Relaxed structures from a DFT study of interstitial H near the interface of amorphous HfO2 on amorphous SiO2

They can include metastable forms and reference structures, such as a clean host or a free molecule. Learned potentials proposed many of the starting structures, and made any amorphous part.

A periodic cell (HHf80O300Si70, charge -1), relaxed in HSE06:
451
Lattice="11 11 0 -11 11 0 0 0 24.3671" pbc="T T T"
O -3.951 14.682 0.071
O 7.028 14.689 0.053
Hf -2.946 18.367 0.081
Hf -2.968 7.363 0.173
Hf -7.747 10.749 0.234
Hf 3.363 10.789 0.231
Si -3.01 13.345 0.166
Si 8.004 13.392 0.18
O 0.747 19.667 0.396
O 1.181 3.285 0.566
O 0.84 8.788 0.626
O 1.245 14.266 0.558
Hf -6.681 7.614 0.885
Hf 4.346 7.607 0.93
O -3.995 12.214 0.856
O 7.058 12.271 0.929
O -1.678 13.781 1.023
O -1.685 2.833 1.07
Hf -0.392 15.627 1.106
Hf -0.406 4.66 1.165
O -4.773 8.011 1.236
O 6.271 8.037 1.183
Hf -0.221 21.256 1.219
O -9.457 11.251 1.27
O 1.693 11.298 1.28
O -2.225 16.808 1.317
O -1.999 8.699 1.45
Hf -0.142 10.477 1.44
O -1.95 19.714 1.358
O -2.279 5.805 1.472
Hf -3.721 10.091 1.5
Hf 7.288 10.112 1.461
O -7.613 9.267 1.856
O 3.54 9.327 1.876
O 9.094 11.159 1.938
O -7.073 11.86 1.865
O 4.013 11.935 1.878
O -1.999 11.161 1.99
Hf -8.801 13.114 2.08
Hf 2.247 13.127 2.096
O 0.635 5.92 2.314
O 0.632 16.874 2.292
O 3.408 6.721 2.474
O -6.848 14.335 2.477
O 4.153 14.407 2.533
O 3.444 17.707 2.461
Hf -5.374 12.921 2.65
Hf 5.666 12.982 2.704
O -3.646 13.95 2.814
O -5.193 10.787 2.901
O 5.878 10.839 2.924
O 0.145 12.354 2.869
O 0.229 20.059 2.901
O 0.238 1.604 2.996
O 0.199 9.162 3.028
O 7.41 14.016 2.974
Hf -3.182 15.928 2.978
Hf -1.719 1.897 3.087
Hf -1.754 12.915 3.106
O -1.21 15.132 3.125
O -1.151 4.153 3.238
Hf -3.079 4.968 3.213
Hf 1.636 7.662 3.247
Hf 1.645 18.59 3.24
O 7.598 9.191 3.26
O 1.665 3.589 3.411
O -3.44 9.205 3.36
O 1.46 14.45 3.419
O -5.098 16.489 3.431
Hf -1.647 19.27 3.398
Hf -1.657 8.325 3.471
Hf -7.319 10.446 3.495
Hf 3.748 10.495 3.517
Hf 3.946 5.032 3.644
O -5.004 5.515 3.608
Hf 4.022 16.114 3.684
O -8.438 12.035 3.939
O 2.54 12.045 3.931
O -2.714 17.646 4.084
Hf 0.413 5.037 4.347
O -2.67 6.697 4.29
O 8.238 11.6 4.338
Hf 0.313 15.981 4.326
O 2.779 8.802 4.444
O -2.798 11.629 4.388
O -0.087 18.101 4.447
O -0.063 7.136 4.461
O -8.254 8.766 4.466
O 2.223 6.028 4.626
O -5.597 12.679 4.61
O 5.347 12.743 4.621
O 2.174 16.967 4.575
Hf 6.714 10.094 4.833
Hf -4.347 10.188 4.856
Hf 1.127 2.031 4.992
Hf 1.122 13.023 5.028
O -3.34 15.382 5.005
O -0.997 2.359 5.191
O -6.346 10.213 5.208
O 4.736 10.185 5.196
O -1.015 13.407 5.153
O 6.162 8.176 5.336
O -7.111 14.868 5.317
O 3.867 14.922 5.322
O -1.698 20.062 5.289
O -3.34 4.462 5.415
O -4.85 8.243 5.442
O -1.657 9.093 5.376
Hf -4.336 17.21 5.498
O 4.504 17.33 5.549
O 4.595 6.235 5.613
Hf -4.421 6.298 5.63
O -10.701 11.204 5.658
O 0.305 11.215 5.688
O 1.289 3.912 5.829
O 1.241 14.929 5.826
O -0.806 5.327 6.046
O -0.937 16.306 6
Hf -6.868 8.399 6.144
Hf 4.183 8.355 6.124
Hf -1.759 11.39 6.102
Hf 9.219 11.387 6.077
Hf -1.112 7.33 6.308
Hf -6.554 13.163 6.301
Hf 4.467 13.254 6.345
Hf -1.116 18.348 6.279
Hf -2.174 14.72 6.487
Hf -1.915 3.653 6.566
Hf 2.797 5.179 6.611
O -8.572 12.641 6.624
O 2.452 12.695 6.618
Hf 2.737 16.183 6.583
O -3.652 10.656 6.704
O 7.344 10.664 6.675
O -2.957 6.8 7.042
O -2.983 17.996 6.96
O -2.618 12.873 7.148
O 8.367 12.867 7.135
H -3.842 15.911 7.083
O 0.512 19.123 7.136
O 0.513 8.058 7.213
O 2.88 9.797 7.202
Hf 0.927 10.073 7.177
Hf -10.121 10.161 7.215
O -8.188 9.741 7.341
O 3.103 7.066 7.407
O 3.162 18.042 7.45
O -6.093 11.55 7.53
O 4.939 11.595 7.471
O -5.066 13.827 7.55
O 5.924 13.923 7.607
O 9.862 10.364 7.749
O -1.102 10.362 7.77
O 3.447 3.687 7.942
O 5.108 8.709 7.889
O -5.911 8.755 7.898
O 3.424 14.729 7.942
O 0.013 3.048 8.018
O 1.218 16.577 7.972
O 1.292 5.481 8.069
O -5.195 5.788 8.12
O 0.116 13.989 8.098
Hf -4.198 11.942 8.233
Hf 6.79 11.997 8.216
O 5.543 5.756 8.441
O -2.068 15.268 8.444
Hf 1.841 2.295 8.513
O -2.208 4.255 8.481
Hf 1.883 13.23 8.536
O 1.063 11.353 8.709
O -10.053 11.479 8.721
Hf -3.287 16.962 8.753
Hf 1.679 18.453 8.803
Hf -3.24 6.036 8.938
Hf 1.744 7.343 8.94
Hf 4.041 10.39 8.877
Hf -6.962 10.368 8.954
Hf -0.197 4.647 9.241
O -1.249 6.524 9.189
Hf -5.819 14.878 9.194
Hf -0.152 15.64 9.196
O -1.268 17.515 9.183
Hf -6.099 7.391 9.343
Hf 5.118 15.025 9.251
Hf 4.867 7.419 9.404
O 6.103 10.443 9.546
O -7.629 12.329 9.509
O 3.443 12.32 9.515
O 3.168 8.669 9.59
O -4.899 10.428 9.574
O -2.532 12.049 9.628
O 8.458 12.119 9.626
O 0.419 19.95 9.603
O -7.81 8.531 9.664
O 0.434 8.866 9.701
Hf -0.8 10.73 9.736
Hf 10.133 10.799 9.738
O 6.933 7.548 9.794
O -4.074 7.603 9.819
O 3.78 16.822 9.94
O 3.338 6.177 10.047
O -4.996 13.134 10.061
O 6.003 13.211 10.05
O -4.02 15.495 10.081
O -4.115 4.625 10.196
O 1.381 3.525 10.306
O 1.453 14.577 10.303
O 0.857 6.149 10.548
O 1.046 17.276 10.458
O 9.059 9.277 10.625
Hf -2.934 13.841 10.564
Hf 7.987 13.9 10.563
O -1.936 9.273 10.67
Hf -0.648 18.642 10.843
O -1.16 3.707 10.89
Hf -0.655 7.612 10.911
Hf 7.054 9.322 10.934
O -1.121 14.711 10.881
O -6.985 14.754 10.928
Hf -3.936 9.365 10.983
O 4.03 14.672 11.038
O -0.125 11.96 11.074
O -0.162 0.91 11.162
O -5.882 8.379 11.293
O 5.11 8.367 11.326
O -7.086 10.649 11.284
O 3.931 10.636 11.314
Hf -6.806 12.737 11.394
Hf 4.241 12.69 11.419
Hf 2.606 16.087 11.449
Hf 2.513 5.093 11.485
Hf 0.256 2.629 11.91
O -2.121 6.589 11.88
Hf 0.319 13.655 11.87
O -2.043 17.636 11.91
O 7.295 10.842 12.146
Si -6.819 9.35 12.209
Si 4.181 9.353 12.242
O -3.709 10.882 12.184
O 2.402 12.903 12.362
O -8.61 12.98 12.373
O -3.117 13.409 12.436
O 7.932 13.368 12.417
O 0.331 18.896 12.524
O 0.332 7.769 12.592
O -5.566 12.622 12.904
O 5.491 12.602 12.925
O 0.94 4.367 13.037
O 3.448 5.901 13.048
O -3.764 8.202 12.974
O 7.233 8.203 12.976
O -8.082 8.726 12.999
O 2.892 8.732 12.994
Si -4.013 12.2 13.048
Si 7.036 12.156 13.032
O 1.044 15.39 12.963
O 3.485 16.902 13.043
Si -2.668 7.011 13.31
Si -2.617 18.071 13.321
O -5.812 9.752 13.447
O 5.185 9.748 13.483
O 0.335 1.929 13.804
Si 1.828 12.438 13.836
O 0.321 12.968 13.757
Si -9.136 12.47 13.858
O -8.988 10.899 13.97
O 1.857 10.861 13.968
O -3.353 5.813 14.14
Si 0.012 7.562 14.143
Si -4.846 8.672 14.145
Si 0.045 18.644 14.075
Si 6.167 8.674 14.163
O -1.339 15.199 14.239
O -3.292 16.885 14.178
O -1.595 7.739 14.285
Si 2.222 9.365 14.342
O -1.554 18.827 14.287
O -1.393 4.167 14.442
Si 4.307 6.059 14.392
O -5.638 7.308 14.411
Si -8.71 9.385 14.354
Si 0.253 15.612 14.403
Si 4.326 17.04 14.402
Si 0.207 4.561 14.511
O 5.348 7.324 14.454
O -3.586 11.924 14.584
O 7.494 11.879 14.559
O -5.92 15.644 14.608
O 0.432 17.193 14.636
O 5.038 15.598 14.661
O 0.39 6.139 14.774
O 0.897 8.658 14.915
O 2.779 13.112 14.929
O -8.182 13.159 14.941
O 0.937 19.708 14.887
Si -2.577 15.782 15.125
Si -2.673 4.806 15.219
O -3.951 9.379 15.289
O 7.095 9.367 15.299
O 3.296 9.34 15.537
O -7.662 9.324 15.581
Si 7.761 10.821 15.721
Si -3.378 10.855 15.749
O -3.754 14.833 15.736
O 3.455 6.285 15.772
O 7.181 14.813 15.819
O 0.717 14.931 15.793
O 3.53 17.329 15.803
O 0.721 3.871 15.882
Si -5.364 14.948 15.961
Si 5.561 14.873 16.019
O 9.328 10.893 16.17
O -1.845 10.917 16.294
O 4.91 13.411 16.314
O -5.998 13.49 16.265
Si -7.53 13.014 16.405
Si 3.351 12.981 16.427
O -1.839 16.444 16.395
O -2.079 5.662 16.456
O 0.244 12.493 16.82
O 0.414 1.396 16.871
Si 3.369 9.954 17.017
O -4.263 11.255 17.034
O -7.723 11.531 16.972
O 3.016 11.515 16.993
Si -7.62 9.942 17.065
O 7.028 11.251 17.087
Si 0.857 13.992 17.093
Si 0.968 2.918 17.155
Si 4.165 6.188 17.227
O -5.905 15.85 17.216
Si 4.312 17.22 17.224
O 5.007 15.75 17.282
O 2.57 2.924 17.398
O -5.401 7.193 17.38
Si 10.087 11.621 17.413
O 2.452 13.938 17.379
O 5.202 7.386 17.549
O 4.87 9.918 17.492
Si -1.028 11.704 17.457
O -6.216 9.644 17.746
Si -2.114 16.744 17.944
O 2.471 9.061 18.008
O -8.666 9.181 18.03
Si -2.014 5.749 18.055
Si 6.219 10.378 18.149
O -3.465 17.549 18.076
O -1.76 1.769 18.212
Si -4.844 10.312 18.185
O -1.903 12.855 18.217
O 3.04 6.419 18.372
O 0.108 14.521 18.437
O 3.268 17.647 18.377
O 0.257 3.398 18.533
O -0.667 6.503 18.521
O -3.908 9.037 18.52
O -0.898 17.621 18.496
Si 6.407 7.507 18.615
O 6.974 9.019 18.602
O 10.4 10.515 18.555
O -0.607 10.666 18.63
O -2.188 4.283 18.682
O -3.212 6.57 18.678
Si -4.466 7.522 18.655
O -2.331 15.384 18.776
Si -1.355 14.142 19.045
Si -1.242 3.055 19.057
Si 2.647 7.85 19.069
Si 2.601 18.96 19.072
O 5.973 11.285 19.443
O -5.052 11.197 19.499
O 1.203 18.525 19.658
O 1.268 7.653 19.819
Si -0.271 7.246 19.898
Si -0.341 18.229 19.868
O 5.973 7.056 20.113
O -5.21 7.24 20.055
Si -1.097 10.224 20.115
Si 9.912 10.209 20.07
O 3.737 8.332 20.179
O -1.097 8.614 20.176
O -7.472 8.467 20.314
O -1.088 19.612 20.269
O -2.588 10.755 20.427
O 8.432 10.777 20.366
Si 7.021 11.508 20.634
O -1.327 2.853 20.672
Si -4.002 11.479 20.677
O -1.366 13.875 20.653
O -3.827 13.069 20.774
O 7.206 13.09 20.791
O -0.498 6.214 21.13
Si 4.778 7.513 21.112
Si -6.352 7.611 21.122
O 10.931 10.948 21.093
O -0.535 17.14 21.054
O -0.112 10.884 21.221
Si -2.645 2.853 21.622
Si -2.68 13.837 21.607
O 3.961 6.256 21.712
O 3.907 17.293 21.69
O -3.19 4.324 21.986
O -4.678 10.946 22.029
O 6.339 10.931 21.962
O -3.23 15.303 21.981
O -5.618 8.486 22.287
O 5.433 8.47 22.261
O 1.048 18.51 22.485
O 0.991 1.886 22.579
Si -10.564 11.348 22.566
O 1.007 12.874 22.595
O 5.21 15.251 22.637
Si -0.308 17.563 22.606
Si -0.338 6.627 22.691
O 1.024 7.557 22.682
Si 0.439 11.34 22.664
O -5.812 15.199 22.7
O 2.59 4.117 22.796
O 2.612 15.111 22.764
Si 3.878 5.136 22.896
O -9.268 10.293 22.885
Si 3.879 16.153 22.856
Si -4.895 9.73 23.034
Si 6.159 9.729 22.987
O 1.747 10.301 22.976
O -2.485 13.033 23.012
O 8.547 13.063 23.039
Si -4.305 4.639 23.131
Si -4.319 15.614 23.147
O -1.555 18.426 23.095
O -1.591 7.482 23.168
Si 1.597 19.672 23.425
Si 1.95 2.813 23.522
Si 2.002 13.799 23.503
O -4.227 17.149 23.541
O -4.208 6.161 23.561
Si 1.605 8.718 23.602
O -0.219 5.378 23.718
O 7.538 9.361 23.75
O 10.426 11.007 23.743
O -0.141 16.34 23.65
O -7.836 8.615 23.818
O -3.528 9.345 23.814
O 3.204 8.635 23.882
O -0.523 11.061 23.898
O -7.946 12.793 24.127
O 3.145 12.795 24.056
O 3.936 5.93 24.29
O -5.799 10.26 24.278
O 5.31 10.304 24.254
O 3.936 16.932 24.261
